Relaxed surfaces of Cs2NaYF5O (Fmmm)

Miller indices refer to the conventional cell with roughly a = 9.1 Å, b = 9.1 Å, c = 17.8 Å. A slab's termination, or an adsorbate's site, needn't be the most stable one. Unless it was free, the lattice is the bulk crystal's, which may come from another functional.

A (111) slab (16 Cs, 40 F, 8 Na, 8 O and 8 Y atoms), relaxed in r2SCAN+rVV10 with the first 26 atoms held:
80
Lattice="10.1587 0 0 4.0477 12.1997 0 0 0 28.4987" pbc="T T F"
Na 5.833 4.866 12.647
Na 7.857 10.966 12.647
F 10.08 1.709 12.672
F 12.104 7.809 12.672
F 11.308 4.766 12.759
F 13.332 10.866 12.759
Cs 7.123 1.053 13.504
Cs 9.147 7.153 13.504
F 4.962 3.439 14.249
F 6.985 9.539 14.249
F 4.166 0.396 14.337
F 6.19 6.496 14.337
Na 10.437 3.339 14.362
Na 12.461 9.439 14.362
Cs 3.056 5.803 15.019
Cs 5.079 11.903 15.019
F 2.224 2.693 15.086
F 4.248 8.793 15.086
Y 4.179 2.045 15.815
F 9.247 2.017 15.845
F 10.08 5.205 15.786
Y 6.203 8.144 15.815
F 11.271 8.117 15.845
F 12.104 11.305 15.786
O 6.438 1.84 16.044
O 8.462 7.94 16.044
F 8.744 8.929 8.266
F 9.775 12.129 8.307
F 7.938 5.621 8.6
Na 4.321 8.779 8.693
Na 2.305 2.676 8.767
Cs 11.314 9.817 9.017
F 4.386 2.347 9.075
Cs 7.137 11.089 9.138
Cs 5.175 5.208 9.23
F 6.195 8.069 9.164
Y 8.243 7.431 9.737
F 4.132 10.626 9.696
O 8.328 0.969 9.806
O 10.532 7.214 9.828
F 3.225 7.374 9.792
Y 6.096 1.243 9.906
F 1.121 1.311 9.876
F 2.062 4.47 9.851
Cs 9.241 3.729 10.417
O 7.737 0.006 10.792
O 9.882 6.428 10.908
Y 9.988 0.03 11.17
F 6.313 3.03 11.19
Y 12.079 6.233 11.179
F 8.138 9.126 11.218
F 4.858 0.21 11.294
F 7.06 6.232 11.305
F 5.854 11.624 11.942
F 3.883 5.531 11.957
Cs 2.972 2.459 12.143
Cs 5.111 8.499 12.102
Cs 7.116 4.561 16.709
Cs 9.176 10.56 16.927
O 5.776 1.216 17.221
F 4.975 6.935 17.176
F 6.027 9.838 17.24
Y 8.043 0.771 17.27
F 2.966 0.866 17.269
F 4.063 3.696 17.261
Y 10.09 6.879 17.263
O 7.825 7.462 17.302
F 10.044 0.106 17.94
Cs 11.029 3.186 17.906
F 12.091 6.144 17.877
Cs 13.033 9.235 17.939
Na 5.87 11.642 18.295
Na 3.943 5.533 18.442
F 8.166 2.45 18.626
F 9.336 5.417 18.697
F 10.247 8.43 18.73
F 11.378 11.577 18.749
Cs 5.633 2.366 19.847
F 5.427 5.098 19.924
Cs 7.427 6.989 20.004
